Relaxed structures: Pmmn Ag3Sn(100) on P63mc AlN(10-10)

1 cell of Ag3Sn(100) on 2 of AlN(10-10), with [001] along [0001]; the film is strained by +3.0% and −3.7% in the plane and +0.7% along its normal. The learned potential PET-MAD placed the film on the substrate, for up to three pairs of terminations. DFT then relaxed up to 6 Å on each side of the interface, with the rest of the substrate held and the rest of the film rigid, and the same atoms of each slab alone.

The strained slab of Pmmn Ag3Sn(100) alone (15 Ag and 5 Sn atoms), relaxed in r2SCAN+rVV10:
20
Lattice="0 4.9718 0 -6.2031 0 0 0 0 24" pbc="T T F"
Sn -1.545 0.15 7.054
Ag -4.648 0.164 7.216
Ag -3.071 2.621 7.178
Ag -0.021 2.62 7.177
Sn -4.648 3.301 9.543
Ag -3.054 0.865 9.577
Ag -0.036 0.864 9.578
Ag -1.545 3.357 9.589
Ag -4.641 0.112 11.997
Sn -1.545 0.131 11.996
Ag -6.194 2.572 11.997
Ag -3.104 2.578 11.996
Ag -0.053 0.849 14.416
Ag -3.039 0.851 14.419
Sn -4.648 3.296 14.402
Ag -1.544 3.365 14.4
Ag -4.65 0.145 16.757
Ag -3.065 2.613 16.764
Ag -0.028 2.611 16.763
Sn -1.546 0.154 17.034
